Relaxed structures: Pnnm CuSe2(101) on Pnma SrNbO3(010)

4 cells of CuSe2(101) on 5 of SrNbO3(010), with [010] along [201]; the film is strained by +2.5% and +1.7% in the plane and −2.4% along its normal. The learned potential PET-MAD placed the film on the substrate, for up to three pairs of terminations. DFT then relaxed up to 6 Å on each side of the interface, with the rest of the substrate held and the rest of the film rigid, and the same atoms of each slab alone.

The interface (32 Cu, 30 Nb, 90 O, 64 Se and 30 Sr atoms), relaxed in r2SCAN+rVV10:
246
Lattice="-11.3518 5.6838 0 -5.6759 -11.3677 0 0 0 35.84" pbc="T T F"
O -5.614 -11.092 6.52
O -8.429 -8.813 6.521
O -11.29 -5.408 6.52
O -5.614 -5.408 6.52
O -14.105 -3.13 6.521
O -8.429 -3.13 6.521
O -2.753 -3.13 6.521
O -11.29 0.276 6.52
O -5.614 0.276 6.52
O -8.429 2.554 6.521
Sr -5.828 -8.619 6.681
Sr -14.331 -5.595 6.679
Sr -8.655 -5.595 6.679
Sr -2.979 -5.595 6.679
Sr -11.504 -2.935 6.681
Sr -5.828 -2.935 6.681
Sr -8.655 0.089 6.679
Sr -2.979 0.089 6.679
Sr -11.504 2.749 6.681
Sr -5.828 2.749 6.681
O -10.084 -7.247 8.354
O -4.408 -7.247 8.354
O -12.924 -6.963 8.358
O -7.248 -6.963 8.358
O -10.084 -1.563 8.354
O -4.408 -1.563 8.354
O -12.924 -1.279 8.358
O -7.248 -1.279 8.358
O -1.572 -1.279 8.358
O -10.084 4.12 8.354
Nb -8.53 -8.517 8.505
Nb -11.368 -5.693 8.505
Nb -5.692 -5.693 8.505
Nb -14.206 -2.833 8.505
Nb -8.53 -2.833 8.505
Nb -2.854 -2.833 8.505
Nb -11.368 -0.009 8.505
Nb -5.692 -0.009 8.505
Nb -0.016 -0.009 8.505
Nb -8.53 2.851 8.505
O -6.961 -9.805 8.705
O -15.478 -4.404 8.696
O -9.802 -4.404 8.696
O -4.126 -4.404 8.696
O -12.637 -4.121 8.705
O -6.961 -4.121 8.705
O -9.802 1.28 8.696
O -4.126 1.28 8.696
O -12.637 1.563 8.705
O -6.961 1.563 8.705
O -8.546 -8.317 10.524
O -11.378 -5.898 10.524
O -5.702 -5.898 10.524
O -14.222 -2.633 10.524
O -8.546 -2.633 10.524
O -2.871 -2.633 10.524
O -11.378 -0.214 10.524
O -5.702 -0.214 10.524
O -8.546 3.05 10.524
O -11.378 5.47 10.524
Sr -11.27 -8.533 10.581
Sr -5.595 -8.533 10.581
Sr -14.11 -5.678 10.578
Sr -8.434 -5.678 10.578
Sr -11.27 -2.849 10.581
Sr -5.595 -2.849 10.581
Sr -14.11 0.006 10.578
Sr -8.434 0.006 10.578
Sr -2.758 0.006 10.578
Sr -11.27 2.835 10.581
O -6.995 -9.853 12.316
O -6.994 -4.168 12.307
O -9.829 1.317 12.345
O -4.16 1.317 12.345
O -15.498 -4.354 12.361
O -9.83 -4.371 12.401
O -4.152 -4.37 12.385
O -12.658 -4.169 12.379
O -12.666 1.522 12.37
O -6.99 1.524 12.411
Nb -8.511 -8.526 12.569
O -10.036 -7.216 12.629
O -12.879 -7.004 12.61
O -7.197 -7.013 12.606
Nb -17.012 -5.69 12.566
Nb -11.352 -5.689 12.595
Nb -5.667 -5.704 12.569
Nb -14.174 -2.836 12.563
Nb -8.489 -2.836 12.564
Nb -2.836 -2.828 12.599
O -10.031 -1.534 12.603
O -4.355 -1.539 12.619
O -12.875 -1.314 12.597
O -7.193 -1.301 12.602
O -1.522 -1.316 12.642
Nb -11.347 -0.012 12.567
Nb -5.66 -0.015 12.56
Nb -8.502 2.841 12.565
O -10.042 4.161 12.601
O -4.362 -7.211 12.654
O -5.623 -11.166 14.459
O -8.53 -8.708 14.461
O -11.416 -5.562 14.536
O -5.738 -5.549 14.483
O -14.097 -2.971 14.54
O -8.408 -2.955 14.452
O -2.872 -2.946 14.543
O -11.352 0.117 14.463
O -5.584 0.092 14.546
O -8.551 2.702 14.484
Sr -8.511 0.009 14.74
Sr -5.672 -8.531 14.758
Sr -14.169 -5.697 14.769
Sr -8.519 -5.675 14.753
Sr -11.366 -2.876 14.763
Sr -5.643 -2.871 14.794
Sr -14.183 -0.012 14.787
Sr -2.857 -0.024 14.784
Sr -11.357 2.805 14.75
Sr -5.667 2.818 14.771
O -12.812 -7.144 16.249
O -9.927 -1.407 16.243
O -1.405 -1.411 16.213
O -9.919 -7.144 16.274
O -7.103 -7.117 16.306
O -4.301 -4.302 16.344
O -9.934 -4.236 16.277
O -7.059 -1.397 16.302
O -9.954 4.262 16.338
O -7.101 -9.932 16.352
O -4.28 -7.097 16.388
O -15.563 -4.245 16.401
O -12.75 -1.449 16.393
O -12.76 1.361 16.373
O -9.934 1.408 16.4
O -7.12 -4.269 16.466
O -7.113 1.428 16.484
O -4.253 1.407 16.507
Nb -14.174 -2.908 16.636
Nb -8.524 -2.866 16.65
O -4.218 -1.469 16.621
Nb -5.666 -0.037 16.627
Nb -0.015 -0.024 16.634
Nb -8.486 -8.555 16.689
Nb -5.678 -5.694 16.663
O -12.735 -4.316 16.711
Nb -11.317 -0.02 16.691
Nb -8.508 2.817 16.654
Nb -11.309 -5.729 16.767
Nb -2.792 -2.906 16.78
Se -9.903 -5.452 18.943
Se -1.383 -2.562 18.945
Se -5.818 -10.988 18.982
Se -11.68 -7.046 19.047
Se -8.642 -2.462 18.987
Se -8.296 -8.367 19.103
Se -5.889 -5.65 19.127
Se -3.144 -4.176 19.08
Se -11.124 0.134 19.104
Se -8.74 2.899 19.119
Se -14.71 -2.592 19.169
Se -6.191 0.228 19.176
Cu -5.92 -8.046 19.771
Cu -8.758 0.522 19.79
Cu -6.979 -3.777 20.106
Cu -12.916 -1.219 20.148
Cu -9.826 4.77 20.1
Cu -11.847 -4.94 20.183
Cu -3.322 -2.072 20.2
Cu -4.404 1.634 20.159
Se -14.134 -4.655 20.488
Se -5.617 -1.817 20.494
Se -11.214 -2.761 20.685
Se -2.694 0.105 20.7
Se -5.473 -8.323 22.128
Se -8.309 0.203 22.134
Se -7.991 -3.531 22.286
Se -13.828 -0.602 22.291
Se -5.319 2.24 22.295
Se -10.832 4.996 22.284
Se -10.976 -5.633 22.474
Se -2.457 -2.784 22.485
Cu -4.986 -6.036 22.915
Cu -14.861 -4.493 22.86
Cu -6.349 -1.649 22.863
Cu -7.829 2.491 22.917
Cu -9.273 -7.435 22.954
Cu -10.777 -3.066 22.978
Cu -2.263 -0.212 22.989
Cu -12.108 1.09 22.954
Se -7.401 -9.037 23.32
Se -7.454 -5.571 23.31
Se -10.241 -0.518 23.315
Se -10.293 2.955 23.306
Se -13.022 -6.393 23.36
Se -4.506 -3.55 23.357
Se -13.27 -2.615 23.482
Se -4.758 0.226 23.484
Se -9.954 -7.119 25.272
Se -4.386 -6.351 25.272
Se -15.63 -4.277 25.272
Se -10.062 -3.509 25.272
Se -7.116 -1.436 25.272
Se -1.548 -0.667 25.272
Se -12.792 1.406 25.272
Se -7.224 2.175 25.272
Cu -6.75 -9.561 25.877
Cu -12.426 -6.719 25.877
Cu -8.272 -5.251 25.883
Cu -3.912 -3.878 25.877
Cu -13.948 -2.409 25.883
Cu -9.588 -1.036 25.877
Cu -5.434 0.433 25.883
Cu -11.11 3.275 25.883
Se -9.309 -9.156 26.243
Se -6.406 -7.057 26.237
Se -14.985 -6.315 26.243
Se -12.082 -4.215 26.237
Se -6.471 -3.473 26.243
Se -3.568 -1.373 26.237
Se -12.147 -0.631 26.243
Se -9.244 1.468 26.237
Se -6.209 -10.017 28.361
Se -11.885 -7.175 28.361
Se -8.958 -5.094 28.365
Se -3.371 -4.333 28.361
Se -14.633 -2.252 28.365
Se -9.047 -1.491 28.361
Se -6.12 0.59 28.365
Se -11.795 3.432 28.365
Cu -9.902 -8.974 28.577
Cu -5.909 -7.415 28.573
Cu -15.579 -6.132 28.577
Cu -11.585 -4.573 28.573
Cu -7.065 -3.29 28.577
Cu -3.071 -1.731 28.573
Cu -12.741 -0.448 28.577
Cu -8.747 1.111 28.573
Se -8.317 -7.165 29.32
Se -5.412 -5.066 29.313
Se -13.993 -4.323 29.32
Se -11.088 -2.224 29.313
Se -5.479 -1.481 29.32
Se -2.574 0.617 29.313
Se -11.155 1.361 29.32
Se -8.25 3.459 29.313

The strained slab of Pnnm CuSe2(101) alone (32 Cu and 64 Se atoms), relaxed in r2SCAN+rVV10:
96
Lattice="-11.3518 5.6838 0 -5.6759 -11.3677 0 0 0 23.04" pbc="T T F"
Se -6.375 -10.41 6.558
Se -12.063 -7.575 6.557
Se -9.189 -5.467 6.56
Se -3.548 -4.733 6.56
Se -14.83 -2.621 6.552
Se -9.213 -1.883 6.558
Se -6.316 0.222 6.552
Se -12.027 3.06 6.561
Cu -5.879 -8.068 7.273
Cu -11.595 -5.222 7.276
Cu -7.596 -3.677 7.274
Cu -3.081 -2.378 7.276
Cu -13.249 -0.822 7.272
Cu -8.716 0.458 7.274
Cu -4.738 2.022 7.272
Cu -10.431 4.85 7.274
Se -8.53 -7.529 7.528
Se -5.59 -5.453 7.525
Se -14.183 -4.686 7.526
Se -11.258 -2.595 7.527
Se -5.669 -1.843 7.526
Se -2.743 0.246 7.528
Se -11.368 0.997 7.528
Se -8.429 3.073 7.525
Se -5.394 -8.386 9.626
Se -11.071 -5.539 9.626
Se -8.139 -3.455 9.624
Se -2.557 -2.698 9.627
Se -13.824 -0.616 9.626
Se -8.232 0.14 9.627
Se -5.31 2.227 9.626
Se -10.977 5.071 9.623
Cu -9.19 -7.351 9.991
Cu -5.047 -5.875 9.989
Cu -14.859 -4.512 9.989
Cu -10.721 -3.031 9.989
Cu -6.345 -1.67 9.989
Cu -2.206 -0.189 9.989
Cu -12.028 1.175 9.991
Cu -7.885 2.652 9.989
Se -7.387 -9.127 10.607
Se -13.06 -6.283 10.611
Se -7.542 -5.492 10.611
Se -4.546 -3.442 10.611
Se -13.223 -2.651 10.613
Se -10.225 -0.601 10.607
Se -4.708 0.191 10.612
Se -10.379 3.034 10.611
Se -9.989 -7.175 12.441
Se -4.421 -6.407 12.441
Se -15.664 -4.333 12.441
Se -10.097 -3.565 12.441
Se -7.151 -1.491 12.441
Se -1.583 -0.723 12.441
Se -12.826 1.351 12.441
Se -7.259 2.119 12.441
Cu -6.784 -9.617 13.046
Cu -12.46 -6.775 13.046
Cu -3.946 -3.933 13.046
Cu -9.622 -1.091 13.046
Cu -8.307 -5.307 13.052
Cu -13.983 -2.465 13.052
Cu -5.469 0.377 13.052
Cu -11.145 3.219 13.052
Se -9.344 -9.212 13.411
Se -6.441 -7.113 13.405
Se -15.02 -6.37 13.411
Se -12.117 -4.271 13.405
Se -6.506 -3.529 13.411
Se -3.603 -1.429 13.405
Se -12.182 -0.687 13.411
Se -9.279 1.413 13.405
Se -6.243 -10.073 15.529
Se -11.919 -7.231 15.529
Se -8.992 -5.149 15.534
Se -3.405 -4.389 15.529
Se -14.668 -2.308 15.534
Se -9.081 -1.547 15.529
Se -6.154 0.534 15.534
Se -11.83 3.376 15.534
Cu -9.937 -9.03 15.746
Cu -5.944 -7.471 15.741
Cu -15.613 -6.188 15.746
Cu -11.62 -4.629 15.741
Cu -7.099 -3.346 15.746
Cu -3.106 -1.787 15.741
Cu -12.775 -0.504 15.746
Cu -8.782 1.055 15.741
Se -8.351 -7.221 16.488
Se -5.446 -5.122 16.481
Se -14.027 -4.379 16.488
Se -11.122 -2.28 16.481
Se -5.513 -1.537 16.488
Se -2.608 0.562 16.481
Se -11.189 1.305 16.488
Se -8.284 3.404 16.481

The interface (32 Cu, 30 Nb, 90 O, 64 Se and 30 Sr atoms), relaxed in r2SCAN+rVV10:
246
Lattice="-11.3518 5.6838 0 -5.6759 -11.3677 0 0 0 36" pbc="T T F"
Nb -5.704 -11.344 6.631
O -7.121 -9.942 6.56
Nb -8.542 -8.533 6.631
Nb -11.38 -5.66 6.631
Nb -5.704 -5.66 6.631
O -15.636 -4.253 6.557
O -12.796 -4.258 6.56
O -9.961 -4.253 6.557
O -7.121 -4.258 6.56
O -4.285 -4.253 6.557
Nb -14.218 -2.849 6.631
Nb -8.542 -2.849 6.631
Nb -2.866 -2.849 6.631
Nb -11.38 0.024 6.631
Nb -5.704 0.024 6.631
O -12.796 1.425 6.56
O -9.96 1.431 6.557
O -7.121 1.425 6.56
O -4.285 1.431 6.557
Nb -8.542 2.835 6.631
O -12.793 -7.101 6.663
O -9.954 -7.096 6.666
O -7.118 -7.101 6.663
O -4.278 -7.096 6.666
O -12.793 -1.417 6.663
O -9.954 -1.412 6.666
O -7.117 -1.417 6.663
O -4.278 -1.412 6.666
O -1.442 -1.417 6.663
O -9.954 4.272 6.666
Sr -5.716 -8.512 8.451
Sr -14.23 -5.687 8.452
Sr -8.555 -5.687 8.452
Sr -2.879 -5.687 8.452
Sr -11.392 -2.829 8.451
Sr -5.716 -2.829 8.451
Sr -8.555 -0.003 8.452
Sr -2.879 -0.004 8.452
Sr -11.392 2.855 8.451
Sr -5.716 2.855 8.451
O -5.678 -11.255 8.57
O -8.516 -8.641 8.568
O -11.354 -5.572 8.57
O -5.678 -5.572 8.57
O -14.192 -2.957 8.568
O -8.516 -2.957 8.568
O -2.841 -2.957 8.568
O -11.354 0.112 8.57
O -5.678 0.112 8.57
O -8.516 2.727 8.568
O -10.092 -7.26 10.476
O -4.416 -7.26 10.476
O -12.93 -6.947 10.473
O -7.254 -6.947 10.473
O -10.092 -1.576 10.476
O -4.416 -1.576 10.476
O -12.93 -1.264 10.473
O -7.254 -1.264 10.473
O -1.578 -1.264 10.473
O -10.092 4.108 10.476
Nb -8.515 -8.519 10.576
Nb -11.354 -5.688 10.577
Nb -5.678 -5.688 10.577
Nb -14.191 -2.835 10.576
Nb -8.515 -2.835 10.576
Nb -2.839 -2.835 10.576
Nb -11.354 -0.004 10.577
Nb -5.678 -0.004 10.577
Nb -0.002 -0.004 10.577
Nb -8.515 2.849 10.576
O -6.947 -9.794 10.694
O -15.461 -4.413 10.693
O -9.785 -4.413 10.693
O -4.109 -4.413 10.693
O -12.623 -4.11 10.694
O -6.947 -4.11 10.694
O -9.785 1.271 10.693
O -4.109 1.271 10.693
O -12.623 1.574 10.694
O -6.947 1.574 10.694
Sr -11.313 -8.518 12.624
Sr -5.628 -8.522 12.609
O -8.526 -8.281 12.581
O -11.353 -5.92 12.576
O -5.678 -5.919 12.598
Sr -14.144 -5.703 12.621
Sr -8.473 -5.689 12.623
Sr -11.296 -2.827 12.617
Sr -5.62 -2.827 12.63
O -14.235 -2.58 12.571
O -8.547 -2.596 12.591
O -2.865 -2.633 12.572
O -11.35 -0.235 12.583
O -5.749 -0.21 12.583
Sr -14.144 0.002 12.614
Sr -8.461 0.003 12.621
Sr -2.779 -0.022 12.626
Sr -11.301 2.859 12.622
O -8.508 3.014 12.591
O -11.399 5.481 12.569
O -15.558 -4.311 14.244
O -12.715 -4.194 14.212
O -4.21 1.362 14.214
O -12.707 1.49 14.242
O -9.863 -4.329 14.341
O -7.032 -4.197 14.274
O -7.026 -9.855 14.358
O -4.175 -4.359 14.396
O -9.851 1.325 14.37
O -7.015 1.509 14.476
Nb -14.194 -2.88 14.647
O -10.031 4.188 14.635
Nb -5.684 -11.344 14.652
Nb -8.551 -8.553 14.651
O -12.878 -7.008 14.717
Nb -5.689 -5.67 14.656
Nb -11.368 -5.648 14.661
Nb -8.528 -2.841 14.666
Nb -2.823 -2.843 14.662
O -4.34 -1.531 14.652
O -12.884 -1.341 14.71
O -1.494 -1.323 14.7
Nb -11.388 0.006 14.654
Nb -5.653 -0.004 14.662
Nb -8.522 2.851 14.657
O -10.044 -7.178 14.75
O -4.357 -7.2 14.815
O -7.202 -7.037 14.764
O -10.026 -1.493 14.794
O -7.185 -1.312 14.754
O -14.094 -3.278 16.445
O -8.634 -8.89 16.471
O -16.851 -5.364 16.467
O -5.786 -5.37 16.499
O -11.448 -5.329 16.472
O -8.36 -3.166 16.478
O -2.673 -3.131 16.474
O -5.428 0.265 16.477
O -11.454 0.367 16.467
O -8.637 2.665 16.517
Sr -5.763 -8.545 16.801
Sr -8.436 -5.642 16.849
Sr -2.924 -5.598 16.848
Sr -8.681 0.137 16.77
Sr -14.228 -5.759 16.943
Sr -11.318 2.833 16.889
Sr -5.684 2.756 16.875
Sr -5.84 -2.916 16.986
Sr -11.539 -2.926 17.137
Sr -2.958 0.042 17.184
Se -4.076 -7.479 19.265
Se -9.737 -1.193 19.293
Se -6.927 1.03 19.347
Se -6.878 -9.718 19.413
Se -7.532 -7.36 19.426
Se -12.522 -6.91 19.369
Se -9.73 -4.606 19.39
Se -4.021 -4.041 19.427
Se -1.234 -1.73 19.37
Se -13.066 -1.156 19.422
Se -4.643 -1.668 19.513
Se -10.223 4.578 19.537
Se -13.166 -4.556 19.606
Se -10.388 1.165 19.564
Se -4.588 1.715 19.604
Se -7.4 -3.941 19.667
Cu -10.005 -7.047 19.975
Cu -15.683 -4.24 19.981
Cu -7.224 -1.386 19.972
Cu -12.868 1.49 19.979
Cu -5.718 -5.766 20.082
Cu -8.557 2.784 20.076
Cu -11.391 -2.854 20.248
Cu -2.912 -0.011 20.293
Se -4.892 -9.619 22.356
Se -10.575 -6.788 22.361
Se -5.029 -6.026 22.442
Se -2.06 -3.945 22.363
Se -7.752 -1.101 22.364
Se -7.869 2.514 22.442
Se -10.697 -3.167 22.509
Se -2.183 -0.337 22.538
Cu -12.383 -4.94 23.046
Cu -8.121 -3.476 23.035
Cu -13.84 -0.621 23.045
Cu -9.537 0.768 23.05
Cu -5.332 2.217 23.037
Cu -10.951 5.066 23.049
Cu -6.695 -7.76 23.059
Cu -3.881 -2.101 23.056
Se -5.726 -0.334 23.348
Se -14.137 -6.78 23.427
Se -8.562 -6.02 23.37
Se -5.624 -3.947 23.421
Se -14.23 -3.172 23.369
Se -11.307 -1.07 23.44
Se -11.4 2.51 23.378
Se -8.468 -9.603 23.455
Se -6.011 -8.015 25.397
Se -3.062 -5.936 25.397
Se -11.687 -5.173 25.397
Se -8.738 -3.094 25.397
Se -3.173 -2.331 25.397
Se -0.224 -0.252 25.397
Se -8.849 0.511 25.397
Se -5.9 2.59 25.397
Cu -7.703 -9.879 26.001
Cu -13.379 -7.037 26.001
Cu -9.222 -5.562 26.008
Cu -4.865 -4.196 26.001
Cu -14.898 -2.72 26.008
Cu -10.541 -1.354 26.001
Cu -6.384 0.122 26.008
Cu -12.06 2.964 26.008
Se -9.562 -8.072 26.367
Se -6.659 -5.973 26.361
Se -15.238 -5.23 26.367
Se -12.335 -3.131 26.361
Se -6.724 -2.388 26.367
Se -3.821 -0.289 26.361
Se -12.4 0.454 26.367
Se -9.497 2.553 26.361
Se -7.014 -10.039 28.485
Se -4.083 -7.949 28.49
Se -12.69 -7.197 28.485
Se -9.759 -5.107 28.49
Se -4.176 -4.356 28.485
Se -1.245 -2.266 28.49
Se -9.852 -1.514 28.485
Se -6.921 0.576 28.49
Cu -10.064 -7.706 28.701
Cu -6.075 -6.157 28.697
Cu -15.74 -4.864 28.701
Cu -11.751 -3.315 28.697
Cu -7.226 -2.022 28.701
Cu -3.237 -0.473 28.697
Cu -12.902 0.82 28.701
Cu -8.913 2.369 28.697
Se -7.653 -7.965 29.437
Se -13.329 -5.123 29.437
Se -7.72 -4.378 29.444
Se -4.815 -2.281 29.437
Se -13.396 -1.536 29.444
Se -10.491 0.561 29.437
Se -4.882 1.306 29.444
Se -10.557 4.148 29.444
